Relaxed crystal structures

CsAuSe3 (C2/c), relaxed in PBE:
{"group": "C2/c", "cell": {"a": 6.766, "b": 13.933, "c": 7.843, "beta": 109.26}, "sites": [["Cs", "4e", 0, 0.151, 0.25], ["Au", "4e", 0, 0.4278, 0.25], ["Se", "4e", 0, 0.8138, 0.25], ["Se", "8f", 0.2258, 0.4176, 0.0643]]}

Cs2HgSe2 (Pbam), relaxed in PBE:
{"group": "Pbam", "cell": {"a": 8.455, "b": 10.617, "c": 4.867}, "sites": [["Cs", "4h", 0.1119, 0.3336, 0.5], ["Hg", "2a", 0, 0, 0], ["Se", "4g", 0.2661, 0.0933, 0]]}

CsTlSe (C2/m), relaxed in PBE:
{"group": "C2/m", "cell": {"a": 12.923, "b": 4.985, "c": 8.462, "beta": 106.03}, "sites": [["Cs", "4i", 0.3888, 0, 0.6819], ["Tl", "4i", 0.1261, 0, 0.9168], ["Se", "4i", 0.2979, 0, 0.2366]]}

Cs2PbSe2 (C2/c), relaxed in PBE:
{"group": "C2/c", "cell": {"a": 11.288, "b": 14.549, "c": 7.487, "beta": 132.88}, "sites": [["Cs", "8f", 0.1502, 0.3539, 0.1487], ["Pb", "4e", 0, 0.0041, 0.25], ["Se", "8f", 0.2116, 0.1068, 0.1994]]}

Cs2PbSe2 (C2/m), relaxed in PBE:
{"group": "C2/m", "cell": {"a": 16.727, "b": 4.56, "c": 11.383, "beta": 104.49}, "sites": [["Cs", "4i", 0.3555, 0, 0.1246], ["Cs", "4i", 0.3732, 0, 0.4909], ["Pb", "4i", 0.0979, 0, 0.1587], ["Se", "4i", 0.7091, 0, 0.2383], ["Se", "4i", -0.0027, 0, 0.309]]}

CsTlSe2 (C2/c), relaxed in PBE:
{"group": "C2/c", "cell": {"a": 9.391, "b": 11.801, "c": 7.147, "beta": 121.69}, "sites": [["Cs", "4e", 0, 0.3709, 0.25], ["Tl", "4e", 0, -0.011, 0.25], ["Se", "8f", 0.1895, 0.1156, 0.1432]]}

CsTlSe (P63mc), relaxed in PBE:
{"group": "P6_3mc", "cell": {"a": 4.767, "c": 13.021}, "sites": [["Cs", "2a", 0, 0, 0], ["Se", "2b", "1/3", "2/3", 0.1665], ["Tl", "2b", "1/3", "2/3", 0.7702]]}

CsBiSe2 (R-3m), relaxed in PBE:
{"group": "R-3m", "cell": {"a": 4.389, "c": 25.199}, "sites": [["Cs", "3a", 0, 0, 0], ["Bi", "3b", 0, 0, 0.5], ["Se", "6c", 0, 0, 0.231]]}
